Relaxed structures from a DFT study of the Σ31 (651)[-111] symmetric tilt grain boundary in fcc Rh

They can include metastable forms and reference structures, such as a clean host or a free molecule. Learned potentials proposed many of the starting structures, and made any amorphous part.

One form of the boundary (Rh98), relaxed in r2SCAN:
98
Lattice="6.5829 0 0 -2.1943 8.6389 0 0 0 24.2018" pbc="T T T"
Rh 4.384 6.151 0.145
Rh 2.193 7.681 0.367
Rh 2.209 0.571 0.789
Rh 0.005 2.079 1.04
Rh 4.391 3.617 1.213
Rh 2.188 5.157 1.351
Rh -0.026 6.705 1.54
Rh 4.397 8.248 1.961
Rh 4.411 1.13 2.301
Rh 2.199 2.637 2.471
Rh -0.006 4.166 2.621
Rh 4.373 5.737 2.75
Rh 2.147 7.266 2.895
Rh 2.232 0.212 3.516
Rh 0.009 1.653 3.8
Rh 4.39 3.214 3.935
Rh 2.191 4.767 3.99
Rh 0.005 6.326 4.075
Rh 4.425 0.908 5.305
Rh 2.21 2.293 5.305
Rh 0.018 3.906 5.305
Rh 4.414 5.466 5.305
Rh 2.425 7.047 5.305
Rh -1.754 8.098 5.305
Rh 0.005 6.326 6.536
Rh 2.191 4.767 6.62
Rh 4.39 3.214 6.676
Rh 0.009 1.653 6.811
Rh 2.232 0.212 7.095
Rh 2.147 7.266 7.716
Rh 4.373 5.737 7.86
Rh -0.006 4.166 7.99
Rh 2.199 2.637 8.14
Rh 4.411 1.13 8.31
Rh 4.397 8.248 8.65
Rh -0.026 6.705 9.07
Rh 2.188 5.157 9.26
Rh 4.391 3.617 9.397
Rh 0.005 2.079 9.57
Rh 2.209 0.571 9.822
Rh 2.193 7.681 10.244
Rh 4.384 6.151 10.465
Rh -0.004 4.595 10.653
Rh 2.198 3.054 10.815
Rh 4.398 1.538 11.02
Rh 0 0 11.356
Rh -0.01 7.101 11.692
Rh 2.19 5.585 11.896
Rh 4.393 4.044 12.059
Rh 0.005 2.488 12.246
Rh 2.196 0.957 12.468
Rh 2.18 8.068 12.89
Rh 4.383 6.56 13.141
Rh -0.003 5.022 13.314
Rh 2.201 3.481 13.452
Rh 4.415 1.934 13.641
Rh -0.008 0.391 14.061
Rh -0.022 7.509 14.402
Rh 2.189 6.002 14.572
Rh 4.394 4.473 14.722
Rh 0.016 2.901 14.851
Rh 2.241 1.373 14.995
Rh 2.157 8.427 15.617
Rh 4.38 6.986 15.9
Rh -0.001 5.424 16.036
Rh 2.197 3.872 16.091
Rh 4.383 2.313 16.176
Rh 6.142 0.541 17.406
Rh 1.964 1.592 17.406
Rh -0.025 3.173 17.406
Rh 4.371 4.732 17.406
Rh 2.178 6.346 17.406
Rh -0.037 7.73 17.406
Rh 4.383 2.313 18.637
Rh 2.197 3.872 18.721
Rh -0.001 5.424 18.777
Rh 4.38 6.986 18.912
Rh 2.157 8.427 19.196
Rh 2.241 1.373 19.817
Rh 0.016 2.901 19.961
Rh 4.394 4.473 20.091
Rh 2.189 6.002 20.241
Rh -0.022 7.509 20.411
Rh -0.008 0.391 20.751
Rh 4.415 1.934 21.171
Rh 2.201 3.481 21.361
Rh -0.003 5.022 21.498
Rh 4.383 6.56 21.671
Rh 2.18 8.068 21.922
Rh 2.196 0.957 22.345
Rh 0.005 2.488 22.566
Rh 4.393 4.044 22.754
Rh 2.19 5.585 22.916
Rh -0.01 7.101 23.12
Rh 0 0 23.457
Rh 4.398 1.538 23.793
Rh 2.198 3.054 23.997
Rh -0.004 4.595 24.16

One form of the boundary (Rh198), relaxed in r2SCAN:
198
Lattice="8.7772 -8.6389 0 4.3886 8.6389 0 0 0 24.4195" pbc="T T T"
Rh 9.88 -3.549 0.272
Rh 7.705 5.088 0.331
Rh 7.701 -2.015 0.514
Rh 5.495 6.612 0.548
Rh 5.492 -0.481 0.717
Rh 12.072 -0.498 0.71
Rh 9.861 1.043 0.857
Rh 3.277 1.055 0.889
Rh 9.868 -6.034 1.095
Rh 7.655 2.577 1.072
Rh 7.664 -4.509 1.28
Rh 5.517 4.131 1.545
Rh 3.308 5.651 1.737
Rh 5.509 -2.969 1.77
Rh 3.303 -1.465 1.983
Rh 9.884 -1.474 1.965
Rh 1.09 0.062 2.127
Rh 7.673 0.066 2.128
Rh 7.666 -7.029 2.256
Rh 5.466 1.625 2.313
Rh 9.838 3.147 2.443
Rh 3.279 3.169 2.512
Rh 9.899 -3.934 2.995
Rh 7.728 4.711 3.02
Rh 7.71 -2.413 3.237
Rh 5.507 6.211 3.247
Rh 5.484 -0.896 3.404
Rh 12.073 -0.906 3.384
Rh 3.272 0.625 3.532
Rh 9.866 0.63 3.517
Rh 9.85 -6.455 3.666
Rh 7.647 2.177 3.666
Rh 7.607 -4.918 3.793
Rh 5.628 3.818 4.353
Rh 5.539 -3.313 4.55
Rh 3.348 5.307 4.472
Rh 9.898 -1.868 4.726
Rh 3.294 -1.872 4.751
Rh 1.084 -0.333 4.844
Rh 7.679 -0.306 4.826
Rh 7.661 -7.412 4.884
Rh 5.461 1.248 4.913
Rh 3.296 2.773 4.989
Rh 9.841 2.803 4.974
Rh 7.87 -5.132 6.193
Rh 10.259 -4.086 6.193
Rh 7.722 -2.607 6.193
Rh 5.513 -1.189 6.193
Rh 12.074 -1.201 6.193
Rh 3.292 0.377 6.193
Rh 9.869 0.399 6.193
Rh 1.103 1.941 6.193
Rh 7.638 1.933 6.193
Rh 7.85 4.512 6.193
Rh 5.49 5.826 6.193
Rh 3.296 2.773 7.397
Rh 9.841 2.803 7.412
Rh 7.661 -7.412 7.502
Rh 1.084 -0.333 7.542
Rh 5.461 1.248 7.473
Rh 3.294 -1.872 7.635
Rh 7.679 -0.306 7.56
Rh 9.898 -1.868 7.66
Rh 5.539 -3.313 7.836
Rh 3.348 5.307 7.914
Rh 5.628 3.818 8.033
Rh 7.607 -4.918 8.593
Rh 9.85 -6.455 8.72
Rh 7.647 2.177 8.72
Rh 3.272 0.625 8.854
Rh 9.866 0.63 8.869
Rh 5.484 -0.896 8.982
Rh 12.073 -0.906 9.002
Rh 7.71 -2.413 9.149
Rh 5.507 6.211 9.139
Rh 9.899 -3.934 9.391
Rh 7.728 4.711 9.366
Rh 9.838 3.147 9.943
Rh 3.279 3.169 9.874
Rh 7.666 -7.029 10.13
Rh 5.466 1.625 10.073
Rh 1.09 0.062 10.259
Rh 7.673 0.066 10.258
Rh 3.303 -1.465 10.403
Rh 9.884 -1.474 10.421
Rh 5.509 -2.969 10.616
Rh 3.308 5.651 10.649
Rh 5.517 4.131 10.841
Rh 7.664 -4.509 11.107
Rh 9.868 -6.034 11.291
Rh 7.655 2.577 11.314
Rh 9.861 1.043 11.529
Rh 3.277 1.055 11.497
Rh 5.492 -0.481 11.669
Rh 12.072 -0.498 11.676
Rh 5.495 6.612 11.838
Rh 7.701 -2.015 11.872
Rh 9.88 -3.549 12.114
Rh 7.705 5.088 12.055
Rh 5.461 -5.088 12.541
Rh 3.286 3.549 12.482
Rh 5.465 2.015 12.724
Rh 7.671 -6.612 12.758
Rh 1.094 0.498 12.92
Rh 7.674 0.481 12.927
Rh 9.889 -1.055 13.099
Rh 3.305 -1.043 13.067
Rh 5.511 -2.577 13.281
Rh 3.298 6.034 13.305
Rh 5.501 4.509 13.489
Rh 7.649 -4.131 13.755
Rh 9.857 -5.651 13.946
Rh 7.657 2.969 13.98
Rh 3.282 1.474 14.175
Rh 9.863 1.465 14.193
Rh 5.493 -0.066 14.338
Rh 12.076 -0.062 14.336
Rh 7.699 -1.625 14.523
Rh 5.5 7.029 14.466
Rh 9.887 -3.169 14.721
Rh 3.328 -3.147 14.653
Rh 5.438 -4.711 15.229
Rh 3.267 3.934 15.205
Rh 5.456 2.413 15.447
Rh 7.659 -6.211 15.457
Rh 1.093 0.906 15.594
Rh 7.682 0.896 15.614
Rh 3.3 -0.63 15.727
Rh 9.894 -0.625 15.742
Rh 5.519 -2.177 15.876
Rh 3.315 6.455 15.876
Rh 5.559 4.918 16.003
Rh 7.538 -3.818 16.563
Rh 9.818 -5.307 16.682
Rh 7.627 3.313 16.76
Rh 3.267 1.868 16.936
Rh 5.487 0.306 17.036
Rh 9.872 1.872 16.961
Rh 7.704 -1.248 17.122
Rh 12.081 0.333 17.054
Rh 5.505 7.412 17.094
Rh 3.325 -2.803 17.184
Rh 9.87 -2.773 17.199
Rh 7.676 -5.826 18.403
Rh 5.316 -4.512 18.403
Rh 5.528 -1.933 18.403
Rh 12.063 -1.941 18.403
Rh 3.297 -0.399 18.403
Rh 9.874 -0.377 18.403
Rh 1.092 1.201 18.403
Rh 7.652 1.189 18.403
Rh 5.444 2.607 18.403
Rh 2.906 4.086 18.403
Rh 5.296 5.132 18.403
Rh 3.325 -2.803 19.622
Rh 9.87 -2.773 19.606
Rh 7.704 -1.248 19.683
Rh 5.505 7.412 19.712
Rh 5.487 0.306 19.77
Rh 12.081 0.333 19.751
Rh 9.872 1.872 19.845
Rh 3.267 1.868 19.87
Rh 7.627 3.313 20.046
Rh 9.818 -5.307 20.123
Rh 7.538 -3.818 20.243
Rh 5.559 4.918 20.802
Rh 5.519 -2.177 20.93
Rh 3.315 6.455 20.93
Rh 3.3 -0.63 21.078
Rh 9.894 -0.625 21.064
Rh 1.093 0.906 21.211
Rh 7.682 0.896 21.191
Rh 7.659 -6.211 21.349
Rh 5.456 2.413 21.358
Rh 5.438 -4.711 21.576
Rh 3.267 3.934 21.601
Rh 9.887 -3.169 22.084
Rh 3.328 -3.147 22.153
Rh 7.699 -1.625 22.282
Rh 5.5 7.029 22.339
Rh 5.493 -0.066 22.468
Rh 12.076 -0.062 22.469
Rh 3.282 1.474 22.631
Rh 9.863 1.465 22.612
Rh 7.657 2.969 22.825
Rh 9.857 -5.651 22.859
Rh 7.649 -4.131 23.051
Rh 5.501 4.509 23.316
Rh 5.511 -2.577 23.524
Rh 3.298 6.034 23.501
Rh 9.889 -1.055 23.706
Rh 3.305 -1.043 23.739
Rh 1.094 0.498 23.886
Rh 7.674 0.481 23.879
Rh 7.671 -6.612 24.048
Rh 5.465 2.015 24.082
Rh 5.461 -5.088 24.264
Rh 3.286 3.549 24.324

One form of the boundary (Rh98), relaxed in r2SCAN:
98
Lattice="6.5829 0 0 -2.1943 8.6389 0 0 0 24.2018" pbc="T T T"
Rh 2.198 3.054 0.049
Rh -0.004 4.595 0.212
Rh 4.384 6.151 0.399
Rh 2.193 7.681 0.621
Rh 2.209 0.571 1.043
Rh 0.005 2.079 1.294
Rh 4.391 3.617 1.467
Rh 2.188 5.157 1.605
Rh -0.026 6.705 1.794
Rh 4.397 8.248 2.214
Rh 4.411 1.13 2.555
Rh 2.199 2.637 2.725
Rh -0.006 4.166 2.874
Rh 4.373 5.737 3.004
Rh 2.147 7.266 3.148
Rh 2.232 0.212 3.77
Rh 0.009 1.653 4.053
Rh 4.39 3.214 4.189
Rh 2.191 4.767 4.244
Rh 0.005 6.326 4.329
Rh 4.425 0.908 5.559
Rh 2.21 2.293 5.559
Rh 0.018 3.906 5.559
Rh 4.414 5.466 5.559
Rh 2.425 7.047 5.559
Rh -1.753 8.098 5.559
Rh 0.005 6.326 6.789
Rh 4.39 3.214 6.93
Rh 2.191 4.767 6.874
Rh 0.009 1.653 7.065
Rh 2.232 0.212 7.349
Rh 2.147 7.266 7.97
Rh 4.373 5.737 8.114
Rh -0.006 4.166 8.244
Rh 2.199 2.637 8.393
Rh 4.411 1.13 8.563
Rh 4.397 8.248 8.904
Rh -0.026 6.705 9.324
Rh 2.188 5.157 9.514
Rh 4.391 3.617 9.651
Rh 0.005 2.079 9.824
Rh 2.209 0.571 10.075
Rh 2.193 7.681 10.497
Rh 4.384 6.151 10.719
Rh -0.004 4.595 10.907
Rh 2.198 3.054 11.069
Rh 4.398 1.538 11.273
Rh 0 0 11.61
Rh -0.01 7.101 11.946
Rh 2.19 5.585 12.15
Rh 4.393 4.044 12.313
Rh 0.005 2.488 12.5
Rh 2.196 0.957 12.722
Rh 2.18 8.068 13.144
Rh 4.383 6.56 13.395
Rh -0.003 5.022 13.568
Rh 2.201 3.481 13.705
Rh 4.415 1.934 13.895
Rh -0.008 0.391 14.315
Rh -0.022 7.509 14.656
Rh 2.189 6.002 14.826
Rh 4.394 4.473 14.975
Rh 0.015 2.901 15.105
Rh 2.241 1.373 15.249
Rh 2.157 8.427 15.871
Rh 4.38 6.986 16.154
Rh 2.197 3.872 16.345
Rh -0.001 5.425 16.29
Rh 4.383 2.313 16.43
Rh 6.142 0.541 17.66
Rh 1.963 1.592 17.66
Rh -0.025 3.173 17.66
Rh 4.371 4.733 17.66
Rh 2.178 6.346 17.66
Rh -0.036 7.731 17.66
Rh 4.383 2.313 18.89
Rh 2.197 3.872 18.975
Rh -0.001 5.425 19.03
Rh 4.38 6.986 19.166
Rh 2.157 8.427 19.449
Rh 2.241 1.373 20.071
Rh 0.015 2.901 20.215
Rh 4.394 4.473 20.345
Rh 2.189 6.002 20.494
Rh -0.022 7.509 20.664
Rh -0.008 0.391 21.005
Rh 4.415 1.934 21.425
Rh 2.201 3.481 21.615
Rh -0.003 5.022 21.752
Rh 4.383 6.56 21.925
Rh 2.18 8.068 22.176
Rh 2.196 0.957 22.598
Rh 0.005 2.488 22.82
Rh 4.393 4.044 23.007
Rh 2.19 5.585 23.17
Rh -0.01 7.101 23.374
Rh 0 0 23.71
Rh 4.398 1.538 24.047

One form of the boundary (Rh94), relaxed in r2SCAN:
94
Lattice="6.5829 0 0 -2.1943 8.6389 0 0 0 23.3097" pbc="T T T"
Rh 3.283 8.347 0.042
Rh 3.309 1.27 0.241
Rh 1.11 2.798 0.49
Rh -1.097 4.319 0.755
Rh 3.279 5.841 1.02
Rh 1.08 7.369 1.269
Rh 1.105 0.292 1.469
Rh 5.509 1.835 1.654
Rh 3.301 3.356 1.959
Rh 1.092 4.866 2.249
Rh -1.107 6.385 2.496
Rh 3.284 7.929 2.659
Rh 3.282 0.866 2.847
Rh 1.111 2.388 3.202
Rh 5.497 3.899 3.48
Rh 3.287 5.401 3.695
Rh 1.086 6.921 3.911
Rh -1.104 8.513 4.05
Rh 5.462 1.417 4.188
Rh 3.317 2.963 4.718
Rh 1.1 4.409 5.013
Rh -1.112 5.935 5.211
Rh 3.294 7.499 5.276
Rh 3.321 0.448 5.361
Rh 5.748 1.134 6.583
Rh 1.555 2.258 6.583
Rh 5.557 3.646 6.583
Rh 3.291 4.985 6.583
Rh 1.113 6.63 6.583
Rh -1.045 8.201 6.583
Rh 3.321 0.448 7.804
Rh 3.294 7.499 7.889
Rh -1.112 5.935 7.954
Rh 1.1 4.409 8.152
Rh 3.317 2.963 8.447
Rh 5.462 1.417 8.977
Rh -1.104 8.513 9.116
Rh 1.086 6.921 9.254
Rh 3.287 5.401 9.47
Rh 5.497 3.899 9.685
Rh 1.111 2.388 9.963
Rh 3.282 0.866 10.319
Rh 3.284 7.929 10.507
Rh -1.107 6.385 10.669
Rh 1.092 4.866 10.916
Rh 3.301 3.356 11.207
Rh 5.509 1.835 11.511
Rh 1.105 0.292 11.697
Rh 1.08 7.369 11.896
Rh 3.279 5.841 12.145
Rh -1.097 4.319 12.41
Rh 1.11 2.798 12.675
Rh 3.309 1.27 12.924
Rh 3.283 8.347 13.123
Rh -1.12 6.804 13.309
Rh 1.088 5.283 13.613
Rh 3.297 3.773 13.904
Rh 5.495 2.253 14.151
Rh 1.104 0.71 14.314
Rh 1.106 7.773 14.501
Rh 3.277 6.251 14.857
Rh -1.108 4.74 15.135
Rh 1.102 3.238 15.35
Rh 3.303 1.718 15.566
Rh 5.493 0.126 15.705
Rh -1.074 7.222 15.843
Rh 1.072 5.676 16.373
Rh 3.288 4.23 16.668
Rh 1.094 1.14 16.931
Rh 5.501 2.704 16.866
Rh 1.068 8.191 17.016
Rh 5.433 0.438 18.238
Rh 3.276 2.009 18.238
Rh 1.098 3.654 18.238
Rh -1.169 4.993 18.238
Rh 2.834 6.381 18.238
Rh -1.359 7.504 18.238
Rh 1.094 1.14 19.544
Rh 1.068 8.191 19.459
Rh 5.501 2.704 19.609
Rh 3.288 4.23 19.807
Rh 1.072 5.676 20.102
Rh -1.074 7.222 20.632
Rh 5.493 0.126 20.77
Rh 3.303 1.718 20.909
Rh 1.102 3.238 21.125
Rh -1.108 4.74 21.34
Rh 3.277 6.251 21.618
Rh 1.106 7.773 21.974
Rh 1.104 0.71 22.161
Rh 5.495 2.253 22.324
Rh 3.297 3.773 22.571
Rh 1.088 5.283 22.862
Rh -1.12 6.804 23.166

One form of the boundary (Rh196), relaxed in r2SCAN:
196
Lattice="8.7772 -8.6389 0 4.3886 8.6389 0 0 0 24.2413" pbc="T T T"
Rh 10.991 -1.628 0.145
Rh 4.407 -1.602 0.172
Rh 2.196 -0.065 0.318
Rh 8.787 -0.06 0.337
Rh 8.772 -7.178 0.506
Rh 6.572 1.488 0.503
Rh 6.58 -5.669 0.749
Rh 4.372 3.015 0.717
Rh 10.964 -4.128 1.018
Rh 4.381 -4.124 1.071
Rh 6.569 6.055 1.299
Rh 8.799 -2.603 1.38
Rh 4.394 7.59 1.543
Rh 6.595 -1.051 1.583
Rh 4.383 0.5 1.747
Rh 10.976 0.485 1.755
Rh 2.183 2.024 1.941
Rh 8.772 2.019 1.95
Rh 8.78 -5.106 2.228
Rh 6.565 3.568 2.16
Rh 4.386 5.106 2.507
Rh 6.6 -3.568 2.575
Rh 4.394 -2.019 2.786
Rh 10.983 -2.024 2.794
Rh 2.189 -0.485 2.98
Rh 8.783 -0.5 2.988
Rh 8.772 -7.59 3.192
Rh 6.571 1.051 3.152
Rh 6.597 -6.055 3.436
Rh 4.367 2.603 3.355
Rh 2.202 4.128 3.717
Rh 8.785 4.124 3.664
Rh 8.794 -3.015 4.018
Rh 6.585 5.669 3.986
Rh 6.593 -1.488 4.232
Rh 4.394 7.178 4.229
Rh 4.379 0.06 4.398
Rh 10.97 0.065 4.417
Rh 2.174 1.628 4.59
Rh 8.759 1.602 4.563
Rh 6.555 3.164 4.742
Rh 8.782 -5.5 4.934
Rh 4.397 4.693 5.198
Rh 6.615 -3.978 5.274
Rh 4.402 -2.442 5.462
Rh 11.003 -2.436 5.483
Rh 2.174 -0.911 5.66
Rh 8.798 -0.94 5.652
Rh 8.756 -8.004 5.838
Rh 6.568 0.601 5.781
Rh 4.366 2.173 5.93
Rh 10.939 2.152 6.024
Rh 8.695 3.73 6.172
Rh 2.264 3.724 6.411
Rh 8.856 -3.409 6.678
Rh 6.602 5.273 6.723
Rh 6.578 -1.885 6.935
Rh 4.382 6.687 7.006
Rh 4.377 -0.37 7.08
Rh 10.979 -0.335 7.115
Rh 8.744 1.166 7.15
Rh 2.176 1.22 7.168
Rh 6.55 2.759 7.234
Rh 8.887 -8.407 8.428
Rh 7.283 -6.543 8.428
Rh 9.503 -5.387 8.428
Rh 7.092 -3.981 8.428
Rh 10.954 -2.962 8.428
Rh 4.438 -2.769 8.428
Rh 2.24 -1.293 8.428
Rh 8.789 -1.238 8.428
Rh 6.571 0.337 8.428
Rh 4.373 1.874 8.428
Rh 9.416 3.309 8.428
Rh 4.661 4.437 8.428
Rh 6.55 2.759 9.621
Rh 10.979 -0.335 9.741
Rh 2.176 1.22 9.688
Rh 8.744 1.166 9.706
Rh 4.377 -0.37 9.776
Rh 4.382 6.687 9.85
Rh 6.578 -1.885 9.92
Rh 6.602 5.273 10.133
Rh 8.856 -3.409 10.177
Rh 2.264 3.724 10.445
Rh 8.695 3.73 10.684
Rh 10.939 2.152 10.832
Rh 4.366 2.173 10.925
Rh 8.756 -8.004 11.017
Rh 6.568 0.601 11.074
Rh 2.174 -0.911 11.196
Rh 8.798 -0.94 11.204
Rh 4.402 -2.442 11.394
Rh 11.003 -2.436 11.373
Rh 6.615 -3.978 11.582
Rh 4.397 4.693 11.658
Rh 8.782 -5.5 11.921
Rh 6.555 3.164 12.114
Rh 2.174 1.628 12.265
Rh 8.759 1.602 12.293
Rh 10.97 0.065 12.439
Rh 4.379 0.06 12.457
Rh 6.593 -1.488 12.623
Rh 4.394 7.178 12.627
Rh 8.794 -3.015 12.837
Rh 6.585 5.669 12.87
Rh 2.202 4.128 13.139
Rh 8.785 4.124 13.192
Rh 6.597 -6.055 13.42
Rh 4.367 2.603 13.5
Rh 8.772 -7.59 13.664
Rh 6.571 1.051 13.704
Rh 2.189 -0.485 13.876
Rh 8.783 -0.5 13.868
Rh 4.394 -2.019 14.07
Rh 10.983 -2.024 14.062
Rh 6.6 -3.568 14.28
Rh 4.386 5.106 14.349
Rh 8.78 -5.106 14.628
Rh 6.565 3.568 14.696
Rh 2.183 2.024 14.915
Rh 8.772 2.019 14.906
Rh 4.383 0.5 15.109
Rh 10.976 0.485 15.101
Rh 6.595 -1.051 15.273
Rh 4.394 7.59 15.313
Rh 8.799 -2.603 15.476
Rh 6.569 6.055 15.556
Rh 4.381 -4.124 15.785
Rh 10.964 -4.128 15.837
Rh 6.58 -5.669 16.106
Rh 4.372 3.015 16.139
Rh 8.772 -7.178 16.349
Rh 6.572 1.488 16.353
Rh 2.196 -0.065 16.538
Rh 8.787 -0.06 16.519
Rh 4.407 -1.602 16.683
Rh 10.991 -1.628 16.711
Rh 6.611 -3.164 16.863
Rh 4.384 5.5 17.055
Rh 8.769 -4.693 17.318
Rh 6.551 3.978 17.395
Rh 2.163 2.436 17.604
Rh 8.764 2.442 17.582
Rh 4.367 0.94 17.773
Rh 10.992 0.911 17.781
Rh 6.597 -0.601 17.902
Rh 4.409 8.004 17.959
Rh 2.226 -2.152 18.144
Rh 8.799 -2.173 18.051
Rh 4.471 -3.73 18.292
Rh 10.902 -3.724 18.531
Rh 6.563 -5.273 18.844
Rh 4.309 3.409 18.799
Rh 8.784 -6.687 19.127
Rh 6.588 1.885 19.056
Rh 2.187 0.335 19.235
Rh 8.789 0.37 19.201
Rh 4.421 -1.166 19.27
Rh 10.989 -1.22 19.289
Rh 6.616 -2.759 19.355
Rh 8.505 -4.437 20.548
Rh 3.749 -3.309 20.548
Rh 8.793 -1.874 20.548
Rh 6.595 -0.337 20.548
Rh 4.377 1.238 20.548
Rh 10.925 1.293 20.548
Rh 8.727 2.769 20.548
Rh 2.212 2.962 20.548
Rh 6.074 3.981 20.548
Rh 3.663 5.387 20.548
Rh 5.883 6.543 20.548
Rh 4.279 8.407 20.548
Rh 6.616 -2.759 21.742
Rh 4.421 -1.166 21.827
Rh 10.989 -1.22 21.808
Rh 2.187 0.335 21.862
Rh 8.789 0.37 21.896
Rh 8.784 -6.687 21.97
Rh 6.588 1.885 22.041
Rh 6.563 -5.273 22.253
Rh 4.309 3.409 22.298
Rh 10.902 -3.724 22.566
Rh 4.471 -3.73 22.805
Rh 2.226 -2.152 22.953
Rh 8.799 -2.173 23.046
Rh 4.409 8.004 23.138
Rh 6.597 -0.601 23.195
Rh 4.367 0.94 23.324
Rh 10.992 0.911 23.316
Rh 2.163 2.436 23.493
Rh 8.764 2.442 23.515
Rh 6.551 3.978 23.702
Rh 8.769 -4.693 23.779
Rh 4.384 5.5 24.042
Rh 6.611 -3.164 24.234

The cleaved cell (Rh98, net moment 0.9 μB), relaxed in r2SCAN with forces of up to 0.11 eV/Å left:
98
Lattice="6.5829 0 0 -2.1943 8.6389 0 0 0 37.2018" pbc="T T F"
Rh 0.049 5.883 6.936
Rh 2.214 4.379 7.164
Rh 4.383 2.85 7.363
Rh 0.008 1.287 7.594
Rh -0.027 8.365 7.805
Rh 2.19 6.857 8.036
Rh 4.403 5.337 8.228
Rh 0 3.771 8.444
Rh 2.204 2.219 8.649
Rh 4.381 0.703 8.89
Rh 4.356 7.814 9.148
Rh -0.018 6.296 9.452
Rh 2.197 4.777 9.696
Rh 4.385 3.241 9.907
Rh -0.002 1.708 10.126
Rh 2.194 0.182 10.39
Rh 2.199 7.3 10.662
Rh 4.395 5.767 10.906
Rh -0.004 4.222 11.139
Rh 2.188 2.69 11.34
Rh 4.386 1.155 11.578
Rh 4.382 8.253 11.851
Rh -0.005 6.719 12.094
Rh 2.195 5.187 12.319
Rh 4.392 3.65 12.538
Rh -0.001 2.108 12.76
Rh 2.186 0.572 12.999
Rh 2.18 7.686 13.293
Rh 4.382 6.152 13.548
Rh 0.009 4.624 13.765
Rh 2.204 3.087 13.967
Rh 4.39 1.548 14.195
Rh 6.578 0.016 14.489
Rh -0.005 7.121 14.779
Rh 2.2 5.605 15.002
Rh 4.405 4.075 15.201
Rh 0.004 2.516 15.415
Rh 2.184 0.982 15.63
Rh 2.184 8.093 15.965
Rh 4.386 6.583 16.23
Rh 0.008 5.053 16.428
Rh 2.204 3.512 16.597
Rh 4.407 1.954 16.797
Rh -0.01 0.419 17.194
Rh -0.019 7.539 17.493
Rh 2.197 6.039 17.68
Rh 4.401 4.512 17.856
Rh 0.016 2.935 18.003
Rh 2.237 1.394 18.157
Rh 2.168 8.47 18.712
Rh 4.387 7.025 19.013
Rh 2.202 3.928 19.235
Rh 0.009 5.482 19.166
Rh 4.377 2.352 19.323
Rh 6.135 0.58 20.513
Rh 2.191 6.425 20.537
Rh -0.031 7.795 20.532
Rh 1.935 1.662 20.558
Rh -0.039 3.242 20.552
Rh 4.377 4.801 20.55
Rh 4.382 2.374 21.772
Rh 2.212 3.944 21.85
Rh 0.017 5.496 21.905
Rh 4.397 7.048 22.051
Rh 2.182 8.484 22.346
Rh 2.259 1.409 22.948
Rh 0.036 2.954 23.093
Rh 4.415 4.532 23.235
Rh 2.209 6.051 23.398
Rh -0.008 7.551 23.582
Rh -0.001 0.433 23.885
Rh 4.427 1.966 24.297
Rh 2.22 3.521 24.498
Rh 0.022 5.07 24.657
Rh 4.406 6.607 24.851
Rh 2.201 8.118 25.106
Rh 2.207 1.008 25.464
Rh 0.025 2.554 25.672
Rh 4.415 4.105 25.878
Rh 2.216 5.64 26.05
Rh 0.02 7.166 26.28
Rh 0.016 0.065 26.559
Rh 4.418 1.593 26.882
Rh 2.226 3.119 27.118
Rh 0.027 4.654 27.303
Rh 4.408 6.189 27.493
Rh 2.186 7.707 27.749
Rh 2.185 0.578 28.139
Rh 0.028 2.113 28.361
Rh 4.433 3.637 28.569
Rh 2.219 5.189 28.746
Rh 0.034 6.744 28.962
Rh 4.396 8.271 29.171
Rh 4.382 1.136 29.452
Rh 2.243 2.712 29.648
Rh 0.024 4.276 29.848
Rh 4.427 5.795 30.032
Rh 2.262 7.295 30.266
